Relaxed structures from a DFT study of the midpoint of the slip by 1/6[11-2] on (111) in Ag (Fm-3m)

They can include metastable forms and reference structures, such as a clean host or a free molecule. Learned potentials proposed many of the starting structures, and made any amorphous part.

The alloy (Ag72), relaxed in r2SCAN with the slip held at 50% of its length:
72
Lattice="8.7081 -5.0276 0 0 10.0552 0 -0.7257 0.419 14.3002" pbc="T T T"
Ag 6.531 -3.771 1.329
Ag 2.177 -1.257 1.329
Ag 5.08 -1.257 1.329
Ag 7.982 -1.257 1.329
Ag 0.726 1.257 1.329
Ag 3.628 1.257 1.329
Ag 6.531 1.257 1.329
Ag 2.177 3.771 1.329
Ag 5.08 3.771 1.329
Ag 7.982 3.771 1.329
Ag 0.726 6.285 1.329
Ag 3.628 6.285 1.329
Ag 5.08 -2.933 3.702
Ag 7.982 -2.933 3.702
Ag 0.726 -0.419 3.702
Ag 3.628 -0.419 3.702
Ag 6.531 -0.419 3.702
Ag 2.177 2.095 3.702
Ag 5.08 2.095 3.702
Ag 7.982 2.095 3.702
Ag 0.726 4.609 3.702
Ag 3.628 4.609 3.702
Ag 6.531 4.609 3.702
Ag 2.177 7.122 3.702
Ag 7.982 -4.609 6.074
Ag 3.628 -2.095 6.074
Ag 6.531 -2.095 6.074
Ag 2.177 0.419 6.074
Ag 5.08 0.419 6.074
Ag 7.982 0.419 6.074
Ag 0.726 2.933 6.074
Ag 3.628 2.933 6.074
Ag 6.531 2.933 6.074
Ag 2.177 5.447 6.074
Ag 5.08 5.447 6.074
Ag 0.726 7.96 6.074
Ag 6.531 -3.771 8.446
Ag 2.177 -1.257 8.446
Ag 5.08 -1.257 8.446
Ag 7.982 -1.257 8.446
Ag 0.726 1.257 8.446
Ag 3.628 1.257 8.446
Ag 6.531 1.257 8.446
Ag 2.177 3.771 8.446
Ag 5.08 3.771 8.446
Ag 7.982 3.771 8.446
Ag 0.726 6.285 8.446
Ag 3.628 6.285 8.446
Ag 5.08 -2.933 10.818
Ag 7.982 -2.933 10.818
Ag 0.726 -0.419 10.818
Ag 3.628 -0.419 10.818
Ag 6.531 -0.419 10.818
Ag 2.177 2.095 10.818
Ag 5.08 2.095 10.818
Ag 7.982 2.095 10.818
Ag 0.726 4.609 10.818
Ag 3.628 4.609 10.818
Ag 6.531 4.609 10.818
Ag 2.177 7.122 10.818
Ag 7.982 -4.609 13.191
Ag 3.628 -2.095 13.191
Ag 6.531 -2.095 13.191
Ag 2.177 0.419 13.191
Ag 5.08 0.419 13.191
Ag 7.982 0.419 13.191
Ag 0.726 2.933 13.191
Ag 3.628 2.933 13.191
Ag 6.531 2.933 13.191
Ag 2.177 5.447 13.191
Ag 5.08 5.447 13.191
Ag 0.726 7.96 13.191
